Relaxed structures from a DFT study of these cases:
- W on Ga's site with added H near the interface of amorphous HfO2 on amorphous InGa3Zn2O8
- W on Ga's site near the interface of amorphous HfO2 on amorphous InGa3Zn2O8

They can include metastable forms and reference structures, such as a clean host or a free molecule. Learned potentials proposed many of the starting structures, and made any amorphous part.

A periodic cell (Ga29Hf40In10O160WZn20, charge -1), relaxed in r2SCAN:
260
Lattice="11 0 0 0 11 0 0 0 25.96" pbc="T T T"
Ga 0.857 4.853 0.212
O 0.629 1.333 0.345
Ga 1.819 9.344 0.539
O 4.255 10.996 0.639
O 4.516 5.74 0.706
O 0.614 7.976 0.754
O 3.464 8.463 0.898
Zn 4.763 1.893 0.991
O 10.259 5.822 0.952
In 9.723 2.451 1.083
O 7.675 9.977 1.325
Zn 7.278 0.872 1.723
O 1.831 5.501 1.69
O 7.173 5.875 1.704
Zn 7.08 7.979 1.8
In 9.768 9.842 1.842
O 1.011 10.349 1.899
Ga 1.387 1.292 2.109
O 3.14 2.027 2.147
O 6.226 2.616 2.118
Zn 5.737 4.567 2.122
Ga 4.49 9.773 2.081
Ga 0.504 6.778 2.27
O 9.059 7.798 2.291
O 0.573 3.042 2.352
O 9.329 0.879 2.458
O 8.874 3.723 2.538
Ga 8.888 5.602 2.525
In 3.462 6.763 2.474
Zn 2.636 3.83 2.7
O 5.227 8.074 2.843
O 5.741 0.054 2.949
O 1.698 7.869 3.142
O 4.243 4.889 3.361
O 3.318 10.169 3.45
Zn 7.569 2.821 3.637
O 10.581 5.803 3.558
Zn 4.041 1.005 3.687
Ga 1.482 9.673 3.721
Ga 0.162 4.071 3.873
O 1.159 0.762 4.022
O 10.307 9.652 3.985
O 8.153 6.064 4.262
Ga 6.729 10.645 4.432
In 10.069 0.814 4.507
In 9.068 7.948 4.48
O 1.893 4.263 4.552
Ga 5.462 7.877 4.7
O 7.107 8.883 4.655
O 7.981 1.002 4.887
O 3.446 6.87 4.854
O 10.221 2.985 5.021
O 6.59 3.565 5.067
O 3.677 2.009 5.217
Ga 3.476 5.022 5.161
Ga 7.214 5.186 5.538
O 1.613 9.317 5.581
O 5.871 6.416 5.7
O 5.825 0.233 5.93
In 1.899 1.284 5.982
Zn 5.075 2.881 6.144
Ga 2.755 8.019 6.095
O 4.571 8.675 6.323
O 10.815 0.366 6.545
O 9.719 7.911 6.457
Zn 10.981 9.355 6.63
Ga 7.401 1.097 6.722
Ga 10.45 3.416 6.795
O 4.073 4.487 6.847
Ga 4.697 10.374 7.079
O 1.102 2.737 7.278
O 7.896 5.204 7.28
O 10.493 5.176 7.29
O 3 0.04 7.381
Zn 5.653 7.202 7.406
O 6.296 2.312 7.571
O 9.095 2.345 7.561
Ga 9.103 6.619 7.616
O 2.084 7.422 7.708
O 8.285 10.752 7.708
Zn 1.011 5.851 8.084
Ga 9.869 0.666 8.175
O 7.377 7.648 8.264
O 0.367 9.769 8.618
O 5.748 10.427 8.581
In 7.702 3.582 8.664
Ga 4.239 4.574 8.758
Ga 7.342 9.444 8.814
O 4.589 6.565 8.892
Ga 2.174 10.268 8.853
Zn 1.794 2.458 8.981
Zn 5.481 1.433 9.187
O 3.78 2.775 9.198
O 10.214 6.965 9.235
Ga 2.938 7.338 9.426
O 3.516 9.145 9.445
O 2.36 5.401 9.486
O 6.026 4.532 9.65
Ga 10.45 8.752 9.88
O 2.002 0.668 10.023
O 9.88 0.986 10.034
O 7.206 1.944 10.05
O 8.721 9.488 10.119
In 6.361 6.577 10.201
O 8.892 4.154 10.493
O 6.305 8.761 10.559
O 0.963 3.029 10.657
Ga 9.614 5.858 10.681
Ga 4.753 9.797 10.734
O 1.665 7.862 10.781
O 4.91 0.61 10.876
Ga 8.267 0.76 11
Zn 0.443 0.378 11.076
Ga 1.754 4.63 11.119
In 3.382 1.917 11.236
O 8.22 6.894 11.19
Zn 7.153 3.363 11.469
O 10.919 9.478 11.558
O 3.418 4.006 11.673
O 0.136 5.429 11.652
Ga 7.856 8.755 11.749
O 5.068 6.609 11.857
In 10.189 3.031 11.979
O 7.597 10.592 12.293
O 4.174 9.196 12.386
O 8.31 2 12.482
Ga 4.629 5.019 12.53
W 1.206 8.163 12.572
O 0.012 1.175 12.796
O 6.146 4.035 12.874
O 2.889 0.999 13.026
O 2.248 6.513 13.089
Zn 5.549 8.008 13.167
O 1.289 3.69 13.307
O 10.717 7.493 13.278
O 7.481 8.091 13.443
Zn 10.639 10.287 13.548
O 9.741 4.241 13.694
Zn 3.437 10.252 13.72
Hf 0.388 5.456 13.827
Hf 7.436 0.741 14.093
Hf 1.497 1.907 14.113
O 4.387 5.196 14.425
O 2.123 8.574 14.367
Zn 8.344 6.863 14.642
O 5.71 2.003 14.692
O 9.041 10.698 14.704
Hf 3.255 6.856 14.919
Hf 5.916 4.002 14.957
O 4.953 7.944 15.026
O 0.697 0.025 15.219
O 8.405 2.146 15.331
O 7.522 5.109 15.313
O 6.155 10.602 15.299
O 1.713 5.521 15.442
O 10.165 5.937 15.498
O 2.908 2.369 15.55
O 0.112 2.46 15.595
O 3.39 10.53 15.625
Hf 9.335 3.985 15.76
Hf 9.938 0.883 16.106
Hf 4.605 1.032 16.119
O 7.845 7.728 16.322
Hf 1.549 9.496 16.251
Hf 6.154 8.887 16.497
O 2.643 7.616 16.744
O 10.982 8.114 16.724
O 5.58 3.995 16.96
O 0.003 4.176 17.14
Hf 0.718 6.236 17.094
Hf 1.828 3.07 17.162
O 10.219 10.404 17.492
O 5.943 1.229 17.615
O 8.48 4.37 17.582
O 5.417 7.199 17.586
Hf 6.881 5.72 17.796
Hf 9.156 8.512 17.765
O 9.487 1.868 17.883
O 3.531 1.997 17.927
O 7.563 9.782 17.862
O 5.013 9.71 18.045
O 2.259 10.073 17.962
O 2.229 4.87 18.068
O 1.05 1.749 18.441
Hf 3.67 8.126 18.52
Hf 5.324 2.916 18.772
O 8.236 6.904 18.758
Hf 10.011 3.691 18.905
O 10.746 5.837 18.909
O 1.644 7.577 19.074
Hf 10.076 0.437 19.248
Hf 6.418 10.975 19.241
Hf 2.701 0.557 19.331
O 6.066 4.866 19.377
O 10.128 8.515 19.563
O 3.816 6.508 19.741
O 6.939 2.154 19.778
O 4.65 0.961 20
Hf 1.762 5.671 19.956
O 8.371 10.845 20.137
O 8.796 4.568 20.213
O 3.259 9.478 20.165
O 0.79 10.852 20.18
O 0.698 3.922 20.277
O 9.858 2.115 20.45
O 4.258 3.473 20.435
Hf 9.463 6.532 20.465
Hf 0.965 8.832 20.583
O 6.163 9.789 20.97
O 2.366 1.693 21.102
Hf 4.734 5.349 21.206
Hf 7.622 3.278 21.31
O 0.397 6.825 21.299
O 8.081 7.727 21.345
Hf 0.543 2.33 21.541
O 2.633 5.578 21.772
Hf 8.125 9.666 21.836
Hf 4.383 9.075 21.898
O 10.303 9.527 21.948
Hf 4.219 2.043 22.005
O 6.638 4.919 21.971
O 5.315 7.207 22.029
O 2.285 8.451 22.193
O 9.13 5.697 22.431
O 6.236 2.149 22.489
O 4.214 10.997 22.519
O 4.251 3.996 22.908
Hf 7.247 6.693 22.95
O 8.702 2.838 22.955
O 0.457 3.521 23.115
Hf 1.62 6.768 23.108
O 0.438 0.961 23.214
O 7.243 8.716 23.514
O 8.693 10.784 23.512
Hf 10.691 10.173 23.781
Hf 9.626 4.429 23.911
O 3.153 1.738 24.009
O 0.277 8.199 23.953
O 4.294 8.949 24.025
Hf 7.098 2.196 24.411
O 3.118 6.384 24.397
O 0.305 5.8 24.526
O 5.81 5.971 24.453
Hf 3.9 10.883 24.559
O 6.057 0.313 24.668
Hf 1.257 2.218 24.655
O 8.508 6.486 24.703
Hf 4.144 4.497 24.81
O 1.892 10.271 24.918
O 8.02 3.906 25.099
Hf 7.499 9.989 25.172
O 5.414 2.997 25.381
Hf 10.176 7.37 25.421
Hf 4.651 7.467 25.367
O 10.667 3.503 25.517
O 2.322 3.848 25.464
O 9.61 9.419 25.53
Zn 7.181 5.473 25.819
O 8.203 1.25 25.861
O 6.317 8.382 25.954

A periodic cell (Ga29Hf40In10O160WZn20, charge +2, net moment 1 μB), relaxed in r2SCAN:
260
Lattice="11 0 0 0 11 0 0 0 25.96" pbc="T T T"
O 6.31 8.392 0.014
Ga 0.859 4.925 0.179
O 0.616 1.43 0.467
Ga 1.821 9.386 0.557
O 4.365 10.955 0.654
O 4.531 5.753 0.762
O 0.535 8.089 0.84
Zn 4.836 1.859 0.938
O 3.447 8.464 0.926
O 10.271 5.867 0.971
In 9.704 2.447 1.066
O 7.707 9.963 1.352
O 1.835 5.602 1.659
O 7.213 5.852 1.726
Zn 7.303 0.848 1.765
Zn 7.112 7.959 1.785
In 9.796 9.823 1.858
O 1.031 10.384 1.944
Zn 5.725 4.566 2.033
O 3.205 1.979 2.096
Ga 4.543 9.77 2.106
Ga 1.424 1.319 2.178
O 6.215 2.615 2.164
Zn 2.688 3.856 2.29
Ga 0.479 6.819 2.298
In 3.475 6.804 2.447
O 9.074 7.794 2.359
O 9.372 0.873 2.478
O 8.895 3.681 2.549
O 0.814 3.144 2.563
Ga 8.927 5.554 2.55
O 5.29 8.081 2.845
O 5.799 0.051 3.014
O 1.687 7.87 3.229
O 4.148 4.758 3.299
O 3.361 10.193 3.466
Zn 7.529 2.89 3.647
O 10.61 5.784 3.589
Zn 4.112 1.055 3.656
Ga 1.522 9.698 3.716
O 1.17 0.74 4.064
Ga 0.35 4.148 4.06
O 10.292 9.648 4.059
O 8.17 6.021 4.302
In 10.069 0.815 4.508
In 9.063 7.917 4.503
Ga 6.733 10.6 4.507
O 3.627 6.88 4.709
Ga 5.507 7.795 4.707
O 7.114 8.84 4.753
O 7.994 0.952 4.945
O 10.317 2.953 5.048
O 1.806 4.642 5.147
Ga 3.629 5.001 5.086
O 3.67 2.053 5.19
O 6.644 3.546 5.182
Ga 7.299 5.176 5.643
O 1.674 9.368 5.596
O 5.873 6.32 5.756
Ga 2.761 7.966 5.921
O 5.824 0.192 6.007
In 1.961 1.165 5.972
Zn 5.076 2.829 6.195
O 4.551 8.627 6.306
O 9.785 7.795 6.458
Zn 10.984 9.297 6.549
O 10.81 0.318 6.556
Ga 7.417 1.083 6.757
Ga 10.466 3.222 6.849
O 3.991 4.451 6.884
Zn 1.71 5.061 7.145
Ga 4.717 10.276 7.136
O 1.19 2.623 7.281
O 8.125 5.167 7.325
O 3.042 0.021 7.41
O 10.782 4.939 7.36
O 2.08 7.069 7.363
Zn 5.469 7.144 7.43
O 9.076 2.228 7.599
O 6.293 2.267 7.619
Ga 9.595 6.34 7.55
O 8.259 10.665 7.703
Ga 9.87 0.497 8.191
O 7.022 7.65 8.423
O 0.317 9.725 8.591
In 7.694 3.541 8.691
O 5.713 10.331 8.688
Ga 4.245 4.491 8.844
Ga 7.364 9.39 8.797
Ga 2.131 10.192 8.807
O 4.455 6.466 8.941
Zn 1.887 2.305 8.979
Ga 2.677 7.115 9.141
O 3.859 2.651 9.245
Zn 5.475 1.305 9.268
O 2.334 5.142 9.272
O 10.065 6.915 9.268
O 3.405 8.949 9.271
O 6.037 4.53 9.636
Ga 10.552 8.648 9.939
O 2.064 0.558 10.011
O 9.857 0.861 10.012
O 7.148 1.911 10.092
O 8.734 9.292 10.113
In 6.251 6.619 10.208
O 8.827 4.099 10.499
O 1.374 7.714 10.455
O 0.907 2.844 10.604
Ga 9.525 5.82 10.684
Ga 4.518 9.636 10.685
Ga 1.648 4.499 10.9
O 4.848 0.418 10.986
Ga 8.285 0.828 11.034
O 6.122 8.747 10.959
Zn 0.493 0.49 11.071
In 3.412 1.857 11.303
O 8.1 6.79 11.256
Zn 7.077 3.426 11.495
O 3.306 3.973 11.597
O 0.089 5.278 11.564
O 0.074 9.538 11.668
Ga 7.871 8.687 11.755
O 5.028 6.565 11.929
In 10.169 3.081 12.05
O 3.199 9.13 12.064
O 8.015 10.54 12.345
W 1.494 8.136 12.356
O 8.21 2.051 12.512
Ga 4.415 5.005 12.575
O 10.876 1.173 12.777
O 5.938 3.977 12.85
O 2.797 0.923 13.019
O 2.348 6.453 12.975
O 10.957 7.417 13.083
Zn 10.009 10.406 13.204
O 1.194 3.615 13.297
Zn 5.852 7.607 13.283
O 7.678 8.088 13.515
O 9.683 4.322 13.684
Zn 3.357 10.167 13.73
Hf 0.406 5.473 13.771
Hf 1.417 1.835 14.15
Hf 7.38 0.843 14.17
O 2.013 8.607 14.335
O 4.359 5.276 14.464
O 5.662 2.039 14.727
Zn 8.516 6.867 14.733
O 8.928 10.696 14.809
Hf 3.218 6.957 14.896
O 4.921 8.084 14.87
Hf 5.877 4.048 14.966
O 0.622 0.037 15.177
O 7.498 5.125 15.28
O 6.098 10.642 15.275
O 8.353 2.169 15.357
O 1.702 5.595 15.386
O 2.845 2.358 15.537
O 10.177 5.961 15.468
O 0.025 2.48 15.573
O 3.345 10.53 15.602
Hf 9.331 4.005 15.755
Hf 9.913 0.88 16.13
Hf 4.554 1.037 16.136
Hf 1.456 9.543 16.259
O 7.814 7.707 16.365
Hf 6.156 8.933 16.488
O 2.611 7.678 16.717
O 10.933 8.123 16.722
O 5.563 4.046 16.957
O 0.008 4.21 17.119
Hf 0.716 6.263 17.079
Hf 1.829 3.102 17.171
O 5.369 7.244 17.489
O 10.274 10.424 17.516
O 5.929 1.269 17.606
O 8.485 4.432 17.564
Hf 6.881 5.78 17.767
Hf 9.142 8.54 17.791
O 7.561 9.836 17.817
O 9.474 1.895 17.894
O 3.524 2.029 17.92
O 2.241 10.128 17.946
O 5.008 9.759 18.013
O 2.228 4.913 18.054
O 1.038 1.805 18.455
Hf 3.65 8.181 18.496
Hf 5.325 2.965 18.759
O 8.214 6.947 18.788
Hf 10.021 3.728 18.905
O 10.745 5.866 18.904
O 1.636 7.617 19.063
Hf 6.412 0.025 19.229
Hf 10.073 0.482 19.267
Hf 2.69 0.589 19.339
O 6.055 4.929 19.356
O 10.121 8.535 19.577
O 3.827 6.574 19.723
O 6.936 2.196 19.775
O 4.646 0.996 20.003
Hf 1.766 5.711 19.95
O 8.361 10.868 20.127
O 8.799 4.598 20.207
O 3.257 9.523 20.152
O 0.786 10.887 20.194
O 0.699 3.966 20.301
O 4.259 3.51 20.424
O 9.866 2.156 20.466
Hf 9.463 6.559 20.473
Hf 0.959 8.865 20.579
O 6.153 9.815 20.953
O 2.365 1.723 21.123
Hf 4.752 5.395 21.167
Hf 7.637 3.305 21.308
O 0.402 6.858 21.308
O 8.085 7.753 21.37
Hf 0.554 2.376 21.566
O 2.655 5.63 21.759
Hf 8.097 9.696 21.835
Hf 4.381 9.107 21.888
Hf 4.234 2.072 21.987
O 6.643 4.951 21.963
O 5.311 7.235 22.049
O 10.284 9.555 21.956
O 2.293 8.491 22.186
O 9.133 5.713 22.45
O 4.219 0.027 22.534
O 6.251 2.184 22.498
O 4.25 4.016 22.895
O 8.732 2.853 22.954
Hf 7.241 6.718 22.955
Hf 1.644 6.812 23.095
O 0.508 3.542 23.17
O 0.432 0.999 23.265
O 7.212 8.751 23.519
O 8.665 10.825 23.518
Hf 10.659 10.213 23.771
Hf 9.655 4.437 23.901
O 0.333 8.262 23.993
O 4.274 8.97 24.042
O 3.18 1.787 24.057
Hf 7.133 2.211 24.4
O 3.115 6.377 24.424
O 0.315 5.847 24.523
O 5.803 5.974 24.484
Hf 3.933 10.916 24.566
O 6.078 0.352 24.674
Hf 1.282 2.22 24.71
O 8.505 6.562 24.721
Hf 4.157 4.499 24.78
O 1.918 10.386 24.994
O 8.054 3.93 25.098
Hf 7.492 9.992 25.179
O 5.455 3.033 25.401
Hf 10.188 7.41 25.412
Hf 4.645 7.486 25.359
O 9.594 9.449 25.524
O 10.686 3.546 25.555
O 2.352 3.859 25.57
Zn 7.219 5.5 25.818
O 8.2 1.277 25.91

A periodic cell (Ga29Hf40In10O160WZn20, charge +1, net moment 2 μB), relaxed in r2SCAN:
260
Lattice="11 0 0 0 11 0 0 0 25.96" pbc="T T T"
O 6.324 8.386 0.002
Ga 0.862 4.922 0.181
O 0.624 1.427 0.455
Ga 1.83 9.379 0.551
O 4.365 10.957 0.645
O 4.536 5.752 0.742
O 0.574 8.053 0.805
Zn 4.835 1.862 0.945
O 3.461 8.464 0.915
O 10.271 5.86 0.965
In 9.708 2.45 1.067
O 7.703 9.97 1.344
O 1.841 5.591 1.659
O 7.216 5.858 1.72
Zn 7.306 0.855 1.767
Zn 7.117 7.963 1.788
In 9.794 9.833 1.861
O 1.025 10.373 1.927
Zn 5.737 4.566 2.043
O 3.203 1.981 2.094
Ga 4.549 9.771 2.102
Ga 1.424 1.314 2.173
O 6.223 2.614 2.155
Zn 2.688 3.853 2.326
Ga 0.481 6.816 2.291
O 9.089 7.804 2.341
In 3.477 6.807 2.444
O 9.375 0.877 2.472
O 8.885 3.678 2.544
O 0.804 3.142 2.55
Ga 8.926 5.548 2.551
O 5.296 8.081 2.837
O 5.796 0.05 3.013
O 1.686 7.871 3.212
O 4.162 4.773 3.29
O 3.355 10.189 3.45
O 10.608 5.784 3.582
Zn 4.106 1.046 3.661
Zn 7.535 2.865 3.659
Ga 1.517 9.695 3.714
O 1.178 0.74 4.05
Ga 0.355 4.15 4.056
O 10.301 9.653 4.051
O 8.164 6.032 4.289
In 10.077 0.821 4.509
In 9.072 7.922 4.498
Ga 6.734 10.604 4.511
O 3.629 6.897 4.704
Ga 5.508 7.799 4.707
O 7.119 8.841 4.743
O 7.989 0.975 4.923
O 10.317 2.962 5.045
O 1.824 4.644 5.115
Ga 3.649 5.018 5.085
O 3.675 2.051 5.189
O 6.636 3.555 5.176
Ga 7.304 5.179 5.636
O 1.679 9.366 5.593
O 5.869 6.316 5.754
Ga 2.77 7.969 5.941
O 5.841 0.184 6.024
In 1.968 1.161 5.98
Zn 5.069 2.841 6.201
O 4.562 8.628 6.316
O 9.782 7.81 6.459
O 10.829 0.331 6.551
Zn 10.991 9.305 6.554
Ga 7.43 1.107 6.747
Ga 10.475 3.231 6.848
O 3.97 4.458 6.894
Zn 1.739 5.034 7.137
Ga 4.734 10.272 7.159
O 1.208 2.649 7.278
O 10.802 4.952 7.343
O 8.132 5.18 7.318
O 3.056 0.017 7.424
O 2.087 7.059 7.373
Zn 5.476 7.138 7.435
Ga 9.611 6.344 7.544
O 9.081 2.236 7.595
O 6.293 2.275 7.619
O 8.283 10.673 7.671
Ga 9.888 0.511 8.193
O 7.01 7.659 8.455
O 0.314 9.733 8.596
In 7.696 3.554 8.687
O 5.734 10.311 8.72
Ga 7.406 9.399 8.751
Ga 2.135 10.191 8.816
Ga 4.245 4.489 8.861
O 4.463 6.462 8.943
Zn 1.882 2.307 8.986
Ga 2.679 7.106 9.155
Zn 5.474 1.305 9.268
O 3.859 2.646 9.253
O 2.344 5.143 9.307
O 10.063 6.922 9.268
O 3.408 8.943 9.29
O 6.039 4.523 9.666
Ga 10.549 8.653 9.942
O 2.064 0.556 10.026
O 9.847 0.868 10.02
O 7.144 1.914 10.088
O 8.72 9.301 10.115
In 6.241 6.619 10.23
O 8.826 4.103 10.505
O 1.365 7.721 10.464
O 0.892 2.843 10.613
Ga 9.525 5.825 10.682
Ga 4.521 9.636 10.694
Ga 1.648 4.49 10.925
O 4.864 0.414 11.003
Ga 8.271 0.826 11.033
Zn 0.481 0.505 11.073
O 6.075 8.718 11.115
In 3.416 1.837 11.308
O 8.102 6.796 11.263
Zn 7.053 3.431 11.475
O 3.299 3.943 11.631
O 0.083 5.283 11.576
O 0.067 9.547 11.674
Ga 7.884 8.687 11.767
O 4.981 6.542 11.922
In 10.146 3.086 12.047
O 3.184 9.133 12.08
W 1.484 8.144 12.36
O 8.022 10.542 12.355
O 8.185 2.052 12.517
Ga 4.414 4.984 12.587
O 10.865 1.181 12.791
O 5.958 3.991 12.868
O 2.793 0.918 13.037
O 2.329 6.458 12.986
O 10.945 7.429 13.1
Zn 5.795 7.709 13.196
Zn 10.001 10.405 13.201
O 1.183 3.626 13.309
O 7.656 8.088 13.525
O 9.67 4.323 13.696
Zn 3.352 10.164 13.743
Hf 0.39 5.484 13.773
Hf 1.408 1.843 14.143
Hf 7.381 0.849 14.168
O 2.003 8.612 14.35
O 4.341 5.262 14.479
O 5.66 2.042 14.728
Zn 8.491 6.864 14.721
O 4.908 8.095 14.849
O 8.925 10.699 14.816
Hf 3.215 6.955 14.889
Hf 5.874 4.051 14.968
O 0.622 0.042 15.191
O 7.487 5.133 15.32
O 6.092 10.645 15.273
O 8.354 2.172 15.361
O 1.69 5.598 15.388
O 2.841 2.358 15.539
O 10.163 5.965 15.478
O 0.028 2.481 15.585
O 3.346 10.529 15.617
Hf 9.33 4.008 15.761
Hf 9.912 0.88 16.132
Hf 4.55 1.041 16.133
Hf 1.455 9.542 16.257
O 7.809 7.707 16.367
Hf 6.15 8.928 16.471
O 2.609 7.671 16.718
O 10.93 8.125 16.726
O 5.557 4.035 16.962
O 0.005 4.211 17.123
Hf 0.713 6.265 17.077
Hf 1.821 3.097 17.168
O 5.363 7.235 17.471
O 10.266 10.422 17.519
O 5.924 1.263 17.606
O 8.485 4.421 17.576
Hf 6.883 5.774 17.751
Hf 9.135 8.539 17.787
O 7.556 9.835 17.811
O 9.472 1.892 17.9
O 3.519 2.026 17.922
O 5.011 9.745 18.015
O 2.24 10.12 17.951
O 2.226 4.908 18.052
O 1.034 1.8 18.457
Hf 3.65 8.175 18.489
Hf 5.324 2.961 18.759
O 8.213 6.94 18.782
Hf 10.02 3.723 18.906
O 10.746 5.862 18.906
O 1.635 7.612 19.061
Hf 6.41 0.018 19.224
Hf 10.075 0.478 19.268
Hf 2.69 0.585 19.337
O 6.054 4.928 19.349
O 10.12 8.532 19.573
O 3.828 6.571 19.718
O 6.936 2.192 19.772
Hf 1.766 5.707 19.946
O 4.645 0.991 20
O 8.361 10.863 20.122
O 8.8 4.594 20.208
O 3.257 9.518 20.151
O 0.788 10.884 20.195
O 0.7 3.961 20.299
O 4.259 3.507 20.423
O 9.863 2.151 20.471
Hf 9.463 6.556 20.468
Hf 0.961 8.86 20.576
O 6.155 9.812 20.953
O 2.365 1.722 21.12
Hf 4.755 5.393 21.162
Hf 7.638 3.299 21.306
O 0.403 6.856 21.304
O 8.085 7.75 21.361
Hf 0.553 2.372 21.565
O 2.656 5.626 21.754
Hf 8.102 9.692 21.833
Hf 4.382 9.104 21.885
O 10.286 9.555 21.949
Hf 4.233 2.071 21.988
O 6.646 4.947 21.956
O 5.315 7.233 22.041
O 2.293 8.488 22.184
O 9.136 5.713 22.441
O 4.218 0.024 22.528
O 6.252 2.18 22.492
O 4.254 4.017 22.892
O 8.728 2.856 22.955
Hf 7.247 6.714 22.95
Hf 1.644 6.806 23.093
O 0.503 3.542 23.163
O 0.434 0.997 23.259
O 7.227 8.743 23.517
O 8.673 10.82 23.513
Hf 10.665 10.208 23.769
Hf 9.649 4.444 23.906
O 3.178 1.782 24.047
O 0.322 8.253 23.977
O 4.284 8.97 24.034
Hf 7.132 2.209 24.4
O 3.123 6.382 24.411
O 0.317 5.843 24.519
O 5.813 5.975 24.472
Hf 3.933 10.913 24.563
O 6.08 0.346 24.661
Hf 1.282 2.224 24.703
O 8.516 6.537 24.711
Hf 4.161 4.501 24.781
O 1.919 10.371 24.98
O 8.053 3.924 25.102
Hf 7.498 9.996 25.178
O 5.453 3.027 25.391
Hf 10.19 7.409 25.412
Hf 4.655 7.485 25.356
O 10.687 3.543 25.549
O 2.351 3.864 25.546
O 9.602 9.445 25.522
Zn 7.217 5.498 25.817
O 8.205 1.27 25.896
